Relaxed structures from a DFT study of the gas-phase protolysis Rh(CH2CHCH2)3 + HCOOH → Rh(CH2CHCH2)2(HCOO) + CH3CHCH2

They can include metastable forms and fragments. Learned potentials proposed many of the starting structures.

A free molecule (7 C, 11 H, 2 O and 1 Rh atoms, singlet), relaxed in ωB97X-D3(BJ):
21
pbc="F F F"
Rh -0.133 -0.016 -0.099
C 1.852 -0.51 -0.482
H 1.879 -0.651 -1.569
H 2.673 0.09 -0.077
C 1.292 -1.534 0.345
H 1.584 -1.597 1.398
C 0.134 -2.188 -0.097
H -0.442 -2.794 0.608
H -0.009 -2.406 -1.159
C -0.397 2.156 -0.099
H -1.478 2.222 0.055
H 0.016 2.741 -0.925
C 0.446 1.748 0.944
H 1.515 1.978 0.9
C -0.022 0.734 1.839
H 0.684 0.321 2.566
H -1.067 0.752 2.171
O -1.003 -0.318 -2.108
C -2.156 -0.265 -1.598
H -3.044 -0.373 -2.256
O -2.326 -0.09 -0.36

The products' complex (10 C, 17 H, 2 O and 1 Rh atoms, singlet), relaxed in ωB97X-D3(BJ):
30
pbc="F F F"
Rh 0.927 0.028 -0.875
C 2.149 -1.546 -0.279
H 3.006 -1.375 0.381
H 2.387 -2.069 -1.213
C 0.863 -1.736 0.321
H 0.719 -1.555 1.391
C -0.254 -1.785 -0.521
H -1.251 -1.689 -0.087
H -0.185 -2.251 -1.508
C -2.807 0.513 0.807
H -3.368 -0.38 0.491
H -3.525 1.338 0.945
C -2.04 0.259 2.073
H -1.509 1.122 2.496
C -1.955 -0.912 2.71
H -2.471 -1.805 2.338
H -1.376 -1.022 3.633
C 2.102 1.829 -1.279
H 2.967 1.757 -1.945
H 1.307 2.515 -1.582
C 2.228 1.433 0.059
H 3.174 1.017 0.417
C 1.031 1.231 0.817
H 0.198 1.934 0.697
H 1.116 0.789 1.814
O 0.603 -0.443 -3.021
C -0.339 0.393 -3.048
H -0.894 0.555 -3.995
O -0.67 1.055 -2.023
H -2.132 0.803 -0.015

The reactants' complex (10 C, 17 H, 2 O and 1 Rh atoms, singlet), relaxed in ωB97X-D3(BJ):
30
pbc="F F F"
Rh -0.482 -0.325 -0.204
C -0.325 0.53 1.817
H 0.289 -0.164 2.397
H -0.076 1.589 1.938
C -1.659 0.178 1.5
H -2.378 0.974 1.278
C -1.978 -1.158 1.153
H -2.979 -1.366 0.766
H -1.505 -1.986 1.689
C -0.593 -2.024 -1.597
H -1.323 -2.692 -1.132
H -0.74 -1.839 -2.665
C 0.711 -1.916 -1.07
H 1.518 -1.554 -1.714
C 0.916 -1.941 0.329
H 1.917 -1.719 0.709
H 0.331 -2.625 0.949
C -1.809 0.826 -1.494
H -2.779 1.141 -1.098
H -1.85 0.289 -2.444
C -0.657 1.582 -1.168
H -0.72 2.403 -0.446
C 0.617 1.084 -1.521
H 0.728 0.537 -2.463
H 1.497 1.645 -1.199
O 2.048 2.903 1.038
C 2.873 2.052 1.252
H 3.885 2.258 1.655
O 2.716 0.744 1.044
H 1.806 0.571 0.702
